Relaxed point defects in SrCa2O3 (P-3m1)

Each is one defect in a periodic cell, named by the atoms that it adds and removes. Nearby atoms may have rearranged, and its site needn't be the most stable one. Unless it was free, the lattice is the bulk crystal's, which may come from another functional.

One O vacancy (Ca18O26Sr9, charge +2), loosely relaxed in r2SCAN:
53
Lattice="-10.4221 0 0 -5.2111 -9.0258 0 -5.2111 3.0086 8.5348" pbc="T T T"
Sr -10.419 -0.002 0.025
O -10.417 -8.038 1.527
O -12.165 -5.011 1.526
O -8.671 -5.012 1.526
O -5.208 -5.01 1.514
O -6.94 -2.011 1.514
O -3.477 -2.011 1.515
O -13.923 -8.043 1.588
O -6.913 -8.044 1.591
O -10.417 -1.973 1.589
Ca -15.629 -6.854 2.799
Ca -12.301 -1.089 2.8
Ca -8.535 -1.088 2.802
Ca -12.151 -7.021 2.894
Ca -8.684 -7.02 2.896
Ca -13.894 -4.015 2.892
Ca -10.418 -4.019 2.895
Ca -6.944 -4.013 2.893
Ca -5.209 -1.007 2.893
O -5.206 -3.012 4.241
O -17.346 -6.053 4.26
O -13.912 -6.054 4.26
O -10.42 -6.02 4.277
O -12.137 -2.976 4.259
O -8.702 -2.976 4.259
O -13.854 -0.005 4.259
O -6.982 -0.001 4.261
Ca -15.63 -5.012 5.625
Ca -12.154 -5.017 5.626
Ca -8.683 -5.018 5.627
Ca -13.898 -2.011 5.626
Ca -6.941 -2.011 5.624
Ca -5.205 1.003 5.627
Ca -10.42 -2.178 5.721
Ca -12.304 1.086 5.719
Ca -8.537 1.086 5.72
O -12.126 -0.988 6.931
O -8.713 -0.987 6.928
O -10.42 1.968 6.931
O -17.378 -4.019 6.992
O -13.881 -4.021 6.993
O -10.419 -4.022 7.005
O -15.632 -0.994 6.992
O -13.898 2.008 7.007
O -6.938 2.006 7.004
Sr -17.354 -5.997 8.528
Sr -13.905 -5.999 8.526
Sr -19.079 -3.013 8.528
Sr -15.629 -3.012 8.527
Sr -12.181 -3.011 8.526
Sr -17.354 -0.023 8.529
Sr -13.906 -0.024 8.527
Sr -10.418 -0.002 8.496

One O vacancy (Ca18O26Sr9, charge +1, atomic moments summing to 0.2 μB), loosely relaxed in r2SCAN:
53
Lattice="-10.4221 0 0 -5.2111 -9.0258 0 -5.2111 3.0086 8.5348" pbc="T T T"
Sr -10.418 -0.003 0.005
O -13.903 -8.031 1.546
O -10.418 -8.031 1.528
O -6.932 -8.033 1.549
O -12.16 -5.014 1.527
O -8.677 -5.015 1.528
O -5.207 -5.021 1.529
O -10.42 -1.996 1.546
O -6.949 -2.006 1.528
O -3.467 -2.007 1.529
Ca -15.629 -6.929 2.839
Ca -12.237 -1.053 2.839
Ca -8.6 -1.052 2.842
Ca -12.154 -7.021 2.893
Ca -8.683 -7.022 2.893
Ca -13.893 -4.014 2.896
Ca -10.419 -4.015 2.894
Ca -6.945 -4.014 2.897
Ca -5.208 -1.005 2.897
O -17.36 -6.032 4.26
O -13.9 -6.032 4.26
O -10.418 -6.02 4.268
O -12.149 -2.999 4.26
O -8.689 -2.998 4.26
O -5.208 -3.011 4.252
O -13.879 -0.003 4.26
O -6.959 -0.002 4.26
Ca -15.629 -5.016 5.627
Ca -12.156 -5.017 5.624
Ca -8.681 -5.016 5.623
Ca -13.894 -2.009 5.627
Ca -6.943 -2.009 5.627
Ca -5.208 0.999 5.623
Ca -10.419 -2.102 5.681
Ca -12.237 1.047 5.678
Ca -8.6 1.047 5.681
O -17.372 -4.016 6.992
O -13.888 -4.017 6.992
O -10.419 -4.01 6.99
O -15.63 -1 6.992
O -12.145 -1.001 6.973
O -8.694 -0.998 6.971
O -13.888 2 6.991
O -10.417 1.991 6.973
O -6.948 2.001 6.99
Sr -17.359 -6.006 8.527
Sr -13.901 -6.006 8.527
Sr -19.087 -3.011 8.527
Sr -15.63 -3.011 8.527
Sr -12.172 -3.011 8.527
Sr -17.358 -0.016 8.528
Sr -13.9 -0.016 8.527
Sr -10.419 -0.002 8.514

One Sr vacancy (Ca18O27Sr8, charge -2), relaxed in r2SCAN:
53
Lattice="-10.4221 0 0 -5.2111 -9.0258 0 -5.2111 3.0086 8.5348" pbc="T T T"
Sr -10.423 -6.017 0.014
Sr -1.686 -2.918 0
Sr -7.052 0 -0.001
Sr -3.369 -0.001 -0.001
O -10.422 -8.031 1.521
O -12.167 -5.011 1.522
O -8.679 -5.01 1.523
O -5.211 -5.014 1.523
O -6.948 -2.005 1.523
O -3.476 -2.006 1.522
O -13.791 -7.962 1.649
O -7.054 -7.961 1.648
O -10.421 -2.128 1.649
Ca -15.634 -7.066 2.837
Ca -12.12 -0.982 2.835
Ca -8.725 -0.981 2.836
Ca -12.154 -7.017 2.919
Ca -8.691 -7.017 2.919
Ca -13.883 -4.019 2.899
Ca -10.423 -4.018 2.919
Ca -6.961 -4.019 2.898
Ca -5.211 -0.987 2.899
O -10.424 -0.001 4.233
O -13.91 -5.996 4.266
O -10.423 -6.017 4.302
O -6.936 -5.994 4.266
O -12.185 -3.007 4.266
O -8.66 -3.009 4.266
O -5.211 -3.009 4.267
O -6.934 -0.021 4.268
O -3.486 -0.022 4.266
Ca -15.633 -5.03 5.635
Ca -13.885 -1.999 5.636
Ca -10.422 -2 5.615
Ca -6.962 -1.999 5.634
Ca -12.155 1.001 5.615
Ca -8.692 1 5.614
Ca -12.121 -5.036 5.697
Ca -8.723 -5.036 5.696
Ca -5.211 1.046 5.695
O -10.423 -3.89 6.884
O -13.791 1.946 6.886
O -7.054 1.944 6.883
O -17.37 -4.011 7.012
O -13.897 -4.011 7.012
O -15.634 -1.004 7.012
O -12.165 -1.006 7.01
O -8.679 -1.007 7.012
O -10.422 2.014 7.011
Sr -12.108 -3.096 8.534
Sr -8.738 -3.098 8.533
Sr -10.423 0 8.52
Sr -13.947 0.089 8.533

One Ca vacancy (Ca17O27Sr9, charge -2), relaxed in r2SCAN:
53
Lattice="-10.4221 0 0 -5.2111 -9.0258 0 -5.2111 3.0086 8.5348" pbc="T T T"
Sr -15.633 -8.982 0.106
Sr -13.934 -6.043 0.107
Sr -6.905 -6.043 0.108
O -13.728 -8.122 1.43
O -7.112 -8.121 1.429
O -5.208 -4.824 1.429
O -10.42 -8.027 1.526
O -12.149 -5.012 1.539
O -8.691 -5.011 1.539
O -10.417 -2.017 1.539
O -6.945 -2.007 1.528
O -3.476 -2.006 1.526
Ca -12.204 -7.024 2.895
Ca -8.633 -7.022 2.897
Ca -13.918 -4.058 2.897
Ca -6.92 -4.057 2.897
Ca -10.421 -4.013 2.918
Ca -12.131 -0.963 2.894
Ca -8.707 -0.962 2.898
Ca -5.207 -1.004 2.881
O -10.421 -6.018 4.272
O -12.156 -3.011 4.274
O -8.685 -3.011 4.272
O -5.208 -3.01 4.259
O -6.945 -0.001 4.261
O -3.47 -0.003 4.258
O -13.75 -5.936 4.359
O -7.091 -5.937 4.356
O -10.423 -0.169 4.358
Ca -15.634 -5.067 5.522
Ca -12.113 1.026 5.525
Ca -8.733 1.028 5.517
Ca -13.877 -2.017 5.643
Ca -6.965 -2.017 5.641
Ca -5.208 1.021 5.641
Ca -12.146 -5.009 5.665
Ca -8.694 -5.011 5.662
Ca -10.418 -2.021 5.664
O -10.419 2.005 6.885
O -17.364 -3.987 7.014
O -13.898 -3.986 7.014
O -15.633 -1.005 7.001
O -12.181 -1.016 7.013
O -8.657 -1.019 7.018
O -13.916 1.989 7.016
O -6.924 1.987 7.013
O -10.419 -4.013 7.059
Sr -15.63 -3.022 8.53
Sr -13.882 0.003 8.528
Sr -10.421 0.033 8.48
Sr -6.956 0.005 8.531
Sr -12.127 2.989 8.481
Sr -8.712 2.989 8.481

One Ca vacancy (Ca17O27Sr9, charge -1, atomic moments summing to 0.9 μB), loosely relaxed in r2SCAN:
53
Lattice="-10.4221 0 0 -5.2111 -9.0258 0 -5.2111 3.0086 8.5348" pbc="T T T"
Sr -13.91 -6.03 0.09
Sr -6.927 -6.032 0.088
Sr -10.417 0.016 0.088
O -13.741 -8.113 1.439
O -7.1 -8.118 1.434
O -5.207 -4.836 1.437
O -10.421 -8.03 1.525
O -12.151 -5.012 1.544
O -8.686 -5.015 1.541
O -10.423 -2.015 1.544
O -6.942 -2.007 1.523
O -3.477 -2.004 1.526
Ca -12.183 -7.025 2.894
Ca -8.655 -7.023 2.896
Ca -13.908 -4.038 2.895
Ca -10.417 -4.015 2.922
Ca -6.934 -4.036 2.898
Ca -12.145 -0.978 2.896
Ca -8.692 -0.982 2.89
Ca -5.212 -1.004 2.885
O -10.42 -6.022 4.275
O -15.629 -3.016 4.26
O -12.159 -3.009 4.273
O -8.682 -3.007 4.276
O -6.953 0.001 4.261
O -3.469 -0.001 4.26
O -13.751 -5.933 4.359
O -7.088 -5.937 4.352
O -10.42 -0.169 4.358
Ca -15.636 -5.051 5.533
Ca -12.13 1.022 5.529
Ca -8.713 1.022 5.535
Ca -13.882 -2.014 5.647
Ca -6.956 -2.015 5.647
Ca -5.21 1.014 5.647
Ca -12.128 -5.003 5.667
Ca -8.707 -5.003 5.661
Ca -10.42 -2.041 5.668
O -10.42 2.001 6.895
O -17.371 -3.999 7.009
O -13.89 -3.999 7.009
O -15.631 -1.005 7.002
O -12.166 -1.013 7.01
O -8.674 -1.017 7.007
O -13.905 1.996 7.007
O -6.932 2 7.009
O -10.419 -4.012 7.064
Sr -15.632 -3.021 8.526
Sr -13.889 0.004 8.527
Sr -10.419 0.035 8.481
Sr -6.957 0.002 8.524
Sr -12.127 2.99 8.483
Sr -8.718 2.99 8.48

One interstitial O atom (Ca18O28Sr9, charge -2), loosely relaxed in r2SCAN:
55
Lattice="-10.4221 0 0 -5.2111 -9.0258 0 -5.2111 3.0086 8.5348" pbc="T T T"
Sr -6.953 -6.03 0.019
Sr -8.699 -3.005 0.019
Sr -5.206 -3.003 0.019
O -12.169 -7.019 0.757
O -6.95 -8.022 1.526
O -10.421 -2.007 1.527
O -3.478 -2.007 1.523
O -8.655 -4.997 1.561
O -5.243 -4.997 1.56
O -6.95 -2.042 1.561
O -14.232 -8.22 1.664
O -10.097 -8.21 1.666
O -12.157 -4.636 1.671
Ca -15.657 -7.043 2.912
Ca -12.157 -7.017 2.851
Ca -8.662 -7.041 2.91
Ca -13.891 -3.98 2.911
Ca -10.428 -3.981 2.911
Ca -6.948 -4.013 2.921
Ca -12.162 -1.005 2.896
Ca -8.714 -1.012 2.913
Ca -5.182 -1.014 2.909
O -17.372 -6.053 4.268
O -13.899 -6.015 4.255
O -10.419 -6.015 4.255
O -15.605 -2.992 4.268
O -12.16 -2.961 4.331
O -8.715 -2.993 4.268
O -13.856 -0.025 4.328
O -10.467 -0.025 4.328
O -6.947 -0.005 4.257
Ca -15.635 -5.017 5.609
Ca -12.161 -5.02 5.61
Ca -8.687 -5.016 5.613
Ca -13.896 -2.005 5.65
Ca -10.425 -2.004 5.65
Ca -6.951 -2.008 5.612
Ca -8.684 1.004 5.607
Ca -5.217 1.006 5.609
Ca -12.161 1 5.65
O -17.368 -4.014 6.655
O -6.952 2.001 6.934
O -13.871 -4.023 6.984
O -10.452 -4.022 6.985
O -15.631 -0.976 6.984
O -12.161 -1.004 7.049
O -8.692 -0.974 6.987
O -13.919 1.987 6.986
O -10.401 1.986 6.986
Sr -15.611 -2.997 8.531
Sr -8.717 -2.995 8.529
Sr -6.949 0.018 8.524
Sr -12.163 2.979 8.531
Sr -8.668 2.998 8.521
Sr -5.235 2.996 8.518

One interstitial O atom (Ca18O28Sr9, charge -1, atomic moments summing to 0.9 μB), loosely relaxed in r2SCAN:
55
Lattice="-10.4221 0 0 -5.2111 -9.0258 0 -5.2111 3.0086 8.5348" pbc="T T T"
Sr -10.412 -6.006 0.001
Sr -6.979 -6.028 0.005
Sr -8.68 -2.986 0.02
Sr -5.235 -2.965 0.009
Sr -12.181 -8.895 0.082
O -12.336 -6.674 1.032
O -6.95 -8.029 1.517
O -8.659 -5.013 1.547
O -5.231 -5.008 1.531
O -10.433 -2.033 1.531
O -6.94 -2.018 1.548
O -3.467 -2.026 1.521
O -14.135 -8.288 1.578
O -10.213 -8.178 1.599
O -12.063 -4.656 1.575
Ca -15.619 -7.071 2.87
Ca -8.659 -7.06 2.894
Ca -13.884 -4.018 2.882
Ca -10.375 -3.991 2.921
Ca -6.931 -4.032 2.906
Ca -12.151 -1.018 2.881
Ca -8.7 -1.045 2.907
Ca -5.176 -1.031 2.9
Ca -12.115 -7.088 3.071
O -17.356 -6.052 4.25
O -13.893 -6.032 4.251
O -10.394 -6.031 4.273
O -15.603 -3.024 4.256
O -12.161 -2.994 4.287
O -8.684 -3.021 4.279
O -13.869 -0.024 4.301
O -10.448 -0.021 4.301
O -6.934 -0.049 4.293
Ca -15.639 -5.028 5.62
Ca -12.166 -5.013 5.619
Ca -8.666 -5.036 5.617
Ca -13.892 -2.015 5.639
Ca -10.452 -1.999 5.614
Ca -6.934 -2.031 5.615
Ca -8.71 0.993 5.625
Ca -5.177 0.982 5.639
Ca -12.157 1.01 5.652
O -17.368 -4.027 6.814
O -6.955 1.997 6.923
O -13.888 -4.027 6.985
O -10.473 -4.043 6.952
O -15.615 -0.997 6.991
O -12.153 -1.017 7.025
O -8.702 -0.965 6.962
O -13.886 1.999 7.004
O -10.432 2.01 7.004
Sr -8.842 -2.941 8.402
Sr -6.951 0.046 8.472
Sr -8.678 2.995 8.515
Sr -5.243 2.982 8.506

One interstitial Sr atom (Ca18O27Sr10, charge +2), loosely relaxed in r2SCAN:
55
Lattice="-10.4221 0 0 -5.2111 -9.0258 0 -5.2111 3.0086 8.5348" pbc="T T T"
Sr -6.947 -5.989 0.007
Sr -8.66 -3.025 0.004
Sr -5.241 -3.027 0.002
O -13.981 -8.074 1.379
O -10.341 -8.073 1.376
O -12.161 -4.916 1.376
O -6.951 -8.015 1.462
O -8.693 -5.018 1.494
O -5.205 -5.017 1.498
O -10.414 -2.013 1.461
O -6.949 -1.999 1.496
O -3.486 -2.013 1.461
Sr -12.164 -7.017 2.375
Ca -15.666 -7.024 2.804
Ca -8.657 -7.022 2.806
Ca -13.908 -3.987 2.809
Ca -10.412 -3.989 2.809
Ca -12.16 -1.006 2.787
Ca -8.704 -1.028 2.808
Ca -5.195 -1.028 2.808
Ca -6.952 -4.013 2.879
O -13.926 -6.004 4.228
O -10.395 -6.002 4.224
O -6.949 -6.028 4.208
O -12.161 -2.964 4.185
O -8.695 -3.004 4.207
O -5.206 -3.006 4.206
O -10.463 -0.022 4.182
O -6.95 -0.028 4.225
O -3.438 -0.022 4.182
Ca -12.159 -7.017 4.942
Ca -15.653 -5.004 5.555
Ca -8.67 -5.005 5.553
Ca -13.889 -1.998 5.55
Ca -10.435 -1.996 5.551
Ca -6.95 -2.026 5.552
Ca -12.161 0.987 5.552
Ca -12.162 -4.597 5.681
Ca -9.052 0.791 5.683
Ca -4.844 0.787 5.691
O -17.373 -4.01 6.948
O -13.891 -3.967 6.928
O -10.433 -3.968 6.925
O -15.595 -1.024 6.93
O -12.163 -1.006 6.929
O -8.727 -1.02 6.93
O -13.861 1.978 6.928
O -10.459 1.977 6.929
O -6.946 1.999 7.018
Sr -15.588 -2.985 8.388
Sr -8.738 -2.985 8.387
Sr -12.162 2.955 8.386
Sr -13.885 -6.024 8.457
Sr -10.434 -6.021 8.458
Sr -6.95 0.012 8.458

One interstitial Ca atom (Ca19O27Sr9, charge +2), loosely relaxed in r2SCAN:
55
Lattice="-10.4221 0 0 -5.2111 -9.0258 0 -5.2111 3.0086 8.5348" pbc="T T T"
Sr -10.423 -6.02 0.057
O -13.874 -8.007 1.513
O -6.973 -8.011 1.515
O -5.212 -4.979 1.539
O -10.424 -2.038 1.516
O -6.917 -2.026 1.54
O -3.507 -2.026 1.539
O -10.423 -8.039 1.551
O -12.171 -5.011 1.552
O -8.675 -5.011 1.552
Ca -10.422 -0.004 2.157
Ca -12.139 -7.011 2.901
Ca -8.706 -7.012 2.9
Ca -13.906 -4.009 2.889
Ca -10.423 -4.039 2.9
Ca -6.94 -4.009 2.889
Ca -5.212 -1.015 2.89
Ca -15.633 -6.629 3.043
Ca -12.5 -1.203 3.044
Ca -8.345 -1.204 3.049
O -13.897 -5.978 4.276
O -10.422 -6.02 4.273
O -6.95 -5.978 4.276
O -15.635 -3.011 4.284
O -12.197 -3.033 4.277
O -8.649 -3.036 4.276
O -10.42 -0.005 4.293
O -6.911 -0.023 4.276
O -3.51 -0.023 4.277
Ca -12.209 -4.989 5.574
Ca -8.637 -4.99 5.576
Ca -10.423 -2.006 5.642
Ca -5.211 0.945 5.575
Ca -12.158 0.999 5.641
Ca -8.688 1 5.641
Ca -15.634 -4.97 5.72
Ca -13.939 -2.032 5.72
Ca -6.907 -2.033 5.721
O -10.424 -3.971 6.94
O -13.861 1.982 6.939
O -6.985 1.982 6.941
O -17.371 -4.014 7.03
O -13.897 -4.014 7.029
O -15.634 -1.006 7.03
O -12.164 -1.008 6.99
O -8.682 -1.006 6.989
O -10.423 2.008 6.99
Sr -10.423 -6.018 8.043
Sr -12.163 -2.997 8.525
Sr -8.683 -2.996 8.524
Sr -13.887 -0.011 8.526
Sr -10.423 -0.003 8.497
Sr -6.959 -0.011 8.525
Sr -12.148 3.002 8.526
Sr -8.699 3.002 8.525

O in place of one Sr atom (Ca18O28Sr8, charge -2), loosely relaxed in r2SCAN:
54
Lattice="-10.4221 0 0 -5.2111 -9.0258 0 -5.2111 3.0086 8.5348" pbc="T T T"
Sr -13.949 -6.139 0.033
Sr -10.425 -6.053 0.034
Sr -6.901 -6.141 0.033
Sr -12.115 -2.971 0.01
Sr -8.735 -2.969 0.009
Sr -7.071 -0.032 0.016
Sr -3.356 -0.032 0.016
O -10.424 -8.06 1.541
O -12.175 -5.055 1.541
O -8.673 -5.054 1.539
O -5.214 -5.042 1.532
O -6.949 -2.041 1.533
O -3.477 -2.039 1.534
O -13.766 -7.983 1.708
O -7.082 -7.982 1.708
O -10.424 -2.16 1.659
Ca -15.636 -7.089 2.837
Ca -12.14 -1.007 2.829
Ca -8.707 -1.006 2.83
Ca -12.139 -7.045 2.948
Ca -8.709 -7.044 2.947
Ca -13.883 -4.045 2.923
Ca -10.424 -4.038 2.947
Ca -6.967 -4.043 2.924
Ca -5.213 -1.017 2.913
O -10.423 -0.001 4.216
O -17.375 -6.011 4.303
O -13.894 -6.01 4.304
O -15.636 -3.042 4.286
O -12.185 -3.016 4.263
O -8.664 -3.019 4.265
O -13.918 -0.056 4.282
O -6.927 -0.052 4.284
O -10.424 -6.031 4.358
Ca -10.425 -1.882 5.535
Ca -13.876 -2.025 5.648
Ca -6.976 -2.025 5.647
Ca -12.155 0.975 5.618
Ca -8.695 0.978 5.618
Ca -15.636 -5.056 5.653
Ca -12.13 -5.101 5.744
Ca -8.721 -5.103 5.745
Ca -5.212 1.007 5.734
O -10.432 -3.674 6.724
O -13.757 1.857 6.895
O -7.087 1.858 6.896
O -17.389 -4.041 7.03
O -13.883 -4.041 7.031
O -15.637 -1.05 7.028
O -12.153 -1.029 7.007
O -8.696 -1.03 7.006
O -10.425 1.998 7.025
O -10.409 -4.867 7.607
Sr -10.423 -0.021 8.526

O in place of one Sr atom (Ca18O28Sr8, charge -4), loosely relaxed in r2SCAN:
54
Lattice="-10.4221 0 0 -5.2111 -9.0258 0 -5.2111 3.0086 8.5348" pbc="T T T"
Sr -12.171 -9.019 0.016
Sr -10.371 -6.065 0.043
Sr -12.17 -3.078 0.045
Sr -8.952 -2.678 0.053
O -5.216 -4.979 1.468
O -6.936 -1.985 1.54
O -3.496 -2.014 1.49
O -10.402 -8.027 1.583
O -7.045 -7.878 1.633
O -12.138 -5.077 1.576
O -8.686 -5.013 1.551
O -13.757 -7.96 1.655
O -10.317 -2.222 2.067
Ca -15.644 -7.038 2.796
Ca -12.064 -1 2.762
Ca -8.691 -7.053 2.949
Ca -13.913 -3.992 2.879
Ca -6.977 -4.003 2.892
Ca -8.671 -0.983 2.878
Ca -5.176 -0.95 2.921
Ca -12.158 -7.034 2.999
Ca -10.387 -4.126 2.984
O -14.028 -5.93 4.113
O -6.91 -5.972 4.24
O -13.845 -0.042 4.229
O -10.455 0.019 4.18
O -12.243 -2.99 4.259
O -5.21 -3.005 4.255
O -6.958 -0.064 4.273
O -10.389 -6.01 4.359
O -8.582 -3.056 4.353
Ca -8.813 0.941 5.532
Ca -15.599 -5.052 5.636
Ca -12.158 -4.902 5.606
Ca -10.429 -2.001 5.569
Ca -6.923 -1.996 5.649
Ca -13.909 -1.932 5.64
Ca -12.156 0.983 5.58
Ca -8.68 -5.028 5.715
Ca -5.336 1.262 6.033
O -7.372 2.165 6.402
O -13.586 2.041 6.839
O -10.439 -3.848 6.881
O -17.345 -4 7.046
O -13.883 -3.991 7.013
O -15.636 -1.119 7.027
O -12.155 -0.992 6.957
O -8.721 -1.011 6.98
O -10.404 2.003 7.002
O -16.048 1.666 8.192
Sr -8.258 2.917 8.429
Sr -19.175 -3.134 8.534
Sr -12.148 -3.007 8.518
Sr -10.48 0.033 8.495

O in place of one Sr atom (Ca18O28Sr8, charge -1, atomic moments summing to 0.9 μB), loosely relaxed in r2SCAN:
54
Lattice="-10.4221 0 0 -5.2111 -9.0258 0 -5.2111 3.0086 8.5348" pbc="T T T"
Sr -10.428 -6.048 0.024
Sr -12.112 -2.958 0.013
Sr -8.75 -2.953 0.03
Sr -5.211 -3.019 0.003
Sr -7.051 -0.014 0.034
Sr -3.372 -0.032 0.004
Sr -13.917 -6.117 0.068
Sr -6.952 -6.084 0.07
O -10.416 -8.055 1.541
O -12.173 -5.047 1.54
O -8.677 -5.04 1.542
O -5.217 -5.041 1.537
O -6.957 -2.035 1.545
O -3.474 -2.033 1.544
O -13.764 -7.978 1.697
O -7.062 -7.969 1.662
O -10.425 -2.158 1.661
Ca -15.619 -7.089 2.844
Ca -12.134 -1.01 2.828
Ca -8.717 -0.994 2.83
Ca -8.716 -7.048 2.942
Ca -13.889 -4.033 2.917
Ca -10.434 -4.048 2.943
Ca -6.951 -4.029 2.912
Ca -5.211 -1.02 2.913
Ca -12.133 -7.047 2.953
O -10.438 -0.01 4.247
O -17.362 -6.022 4.281
O -13.903 -6.014 4.292
O -10.411 -6.031 4.339
O -15.638 -3.037 4.286
O -12.171 -3.033 4.294
O -8.684 -3.04 4.302
O -6.937 -0.053 4.285
O -13.907 -0.038 4.286
Ca -10.427 -1.911 5.547
Ca -8.638 -5.096 5.645
Ca -13.884 -2.025 5.648
Ca -12.146 0.977 5.612
Ca -8.705 0.97 5.613
Ca -12.177 -5.12 5.687
Ca -15.629 -5.048 5.656
Ca -6.967 -2.02 5.658
Ca -5.235 1.003 5.712
O -10.416 -3.805 6.783
O -13.795 1.926 6.89
O -7.085 1.879 6.889
O -17.395 -4.041 7.019
O -13.869 -4.037 7.024
O -15.63 -1.038 7.021
O -12.148 -1.038 7.009
O -8.711 -1.049 7.011
O -10.44 1.991 7.017
O -10.397 -4.948 7.636

O in place of one Sr atom (Ca18O28Sr8, charge -3, atomic moments summing to 0.9 μB), loosely relaxed in r2SCAN:
54
Lattice="-10.4221 0 0 -5.2111 -9.0258 0 -5.2111 3.0086 8.5348" pbc="T T T"
Sr -12.176 -9.012 0.002
Sr -10.381 -6.042 0.031
Sr -12.186 -3.058 0.016
Sr -8.887 -2.75 0.017
O -8.686 -4.991 1.533
O -5.204 -4.992 1.491
O -6.953 -1.994 1.514
O -3.487 -2.018 1.514
O -10.391 -8.029 1.551
O -12.15 -5.056 1.555
O -13.76 -7.971 1.654
O -7.055 -7.884 1.677
O -10.355 -2.202 1.867
Ca -15.639 -7.041 2.811
Ca -12.072 -0.989 2.773
Ca -8.695 -7.03 2.948
Ca -13.9 -4.01 2.895
Ca -6.968 -4.005 2.887
Ca -8.686 -0.989 2.86
Ca -5.181 -0.963 2.908
Ca -12.146 -7.033 2.96
Ca -10.405 -4.078 2.961
O -13.962 -5.97 4.198
O -10.435 0.003 4.19
O -10.401 -6.014 4.343
O -6.916 -5.969 4.256
O -12.211 -3.01 4.268
O -8.62 -3.036 4.31
O -5.205 -3 4.263
O -6.942 -0.055 4.257
O -13.886 -0.024 4.261
Ca -8.772 0.961 5.546
Ca -15.61 -5.036 5.638
Ca -13.891 -1.954 5.639
Ca -10.43 -1.997 5.587
Ca -6.94 -1.996 5.633
Ca -12.145 0.988 5.583
Ca -12.142 -4.975 5.65
Ca -8.689 -5.026 5.711
Ca -5.249 1.162 5.881
O -7.223 2.01 6.588
O -13.654 1.997 6.847
O -10.437 -3.858 6.874
O -17.348 -3.994 7.029
O -13.88 -4.005 7.014
O -15.638 -1.038 7.016
O -12.173 -0.987 6.99
O -8.716 -1.018 6.986
O -10.396 2.009 6.995
O -5.789 1.942 8.279
Sr -19.175 -3.142 8.533
Sr -12.134 -3.034 8.533
Sr -10.459 0.027 8.504
Sr -8.352 2.955 8.492

O in place of one Ca atom (Ca17O28Sr9, charge -2), loosely relaxed in r2SCAN:
54
Lattice="-10.4221 0 0 -5.2111 -9.0258 0 -5.2111 3.0086 8.5348" pbc="T T T"
Sr -10.408 -6.018 0.002
Sr -8.663 -2.98 0.002
Sr -1.735 -2.982 0.004
Sr -15.614 -8.958 0.128
Sr -6.891 -6.026 0.122
Sr -13.928 -6.026 0.151
O -7.335 -8.25 1.274
O -13.661 -8.112 1.44
O -5.177 -4.757 1.441
O -10.404 -8.011 1.518
O -6.931 -1.991 1.532
O -3.462 -1.985 1.518
O -12.12 -4.986 1.553
O -8.668 -5 1.552
O -10.41 -1.983 1.56
O -6.275 -7.596 2.066
Ca -12.175 -7.011 2.895
Ca -8.604 -6.979 2.923
Ca -13.903 -4.018 2.891
Ca -10.397 -3.992 2.93
Ca -6.895 -4.032 2.903
Ca -5.18 -0.978 2.868
Ca -12.094 -0.95 2.928
Ca -8.679 -0.937 2.903
O -10.39 -5.999 4.277
O -15.611 -2.982 4.268
O -12.135 -2.979 4.276
O -8.67 -2.99 4.286
O -13.86 0.029 4.251
O -6.919 0.016 4.269
O -13.729 -5.912 4.361
O -7.098 -5.876 4.421
O -10.381 -0.192 4.415
Ca -15.628 -5.039 5.499
Ca -8.712 1.032 5.495
Ca -12.088 1.052 5.496
Ca -13.866 -2 5.65
Ca -12.128 -4.99 5.665
Ca -8.696 -4.969 5.694
Ca -10.397 -2.025 5.697
Ca -6.947 -1.999 5.657
Ca -5.199 1.043 5.654
O -10.431 2.007 6.843
O -17.356 -3.961 7.033
O -13.887 -3.978 7.009
O -15.609 -0.982 7.005
O -12.179 -1.023 7.043
O -8.639 -1.006 7.033
O -13.93 2.017 7.041
O -6.921 2.011 7.01
O -10.419 -4.002 7.097
Sr -14.021 -6.08 8.35
Sr -17.333 -6.024 8.474
Sr -10.418 0.045 8.472

O in place of one Ca atom (Ca17O28Sr9, charge -4), loosely relaxed in r2SCAN:
54
Lattice="-10.4221 0 0 -5.2111 -9.0258 0 -5.2111 3.0086 8.5348" pbc="T T T"
Sr -8.719 -3.077 0.02
Sr -1.88 -3.106 0.051
Sr -10.461 -0.019 0.134
Sr -6.554 -5.969 0.578
O -4.536 -4.677 0.752
O -13.715 -8.176 1.403
O -7.107 -8.195 1.5
O -10.425 -8.061 1.478
O -12.014 -5.113 1.518
O -6.958 -2.026 1.497
O -3.493 -1.915 1.506
O -8.697 -5.007 1.61
O -10.454 -2.072 1.585
Ca -14.196 -4.302 2.779
Ca -12.163 -7.042 2.882
O -5.718 -5.412 2.886
Ca -12.182 -1.042 2.92
Ca -5.176 -1.005 2.871
Ca -8.763 -0.925 2.909
Ca -8.577 -7.034 2.962
Ca -10.505 -4.052 2.959
Ca -7.116 -3.845 2.975
O -6.927 -0.014 4.213
O -10.459 -6.049 4.305
O -5.212 -2.891 4.262
O -13.92 -0.077 4.292
O -13.629 -6.01 4.376
O -12.122 -3.022 4.353
O -8.761 -3.024 4.355
O -10.442 -0.214 4.365
O -7.425 -6.252 4.682
Ca -15.82 -5.299 5.139
Ca -8.692 1.007 5.508
Ca -6.898 -2.014 5.621
Ca -12.167 0.862 5.593
Ca -8.822 -5.051 5.721
Ca -12.166 -4.983 5.722
Ca -13.872 -2.116 5.664
Ca -5.22 0.988 5.676
Ca -10.422 -2.042 5.754
O -8.564 -0.956 6.802
O -10.386 2.023 6.795
O -17.232 -4.068 6.867
O -15.657 -1.033 7.037
O -6.923 1.935 7.049
O -13.719 -3.932 7.112
O -12.184 -0.991 7.078
O -10.388 -4.067 7.152
O -14.009 1.924 7.154
Sr -13.886 -5.974 8.435
Sr -18.866 -3.191 8.436
Sr -10.419 0.177 8.371
Sr -12.108 2.948 8.409
Sr -15.49 -3.073 8.503
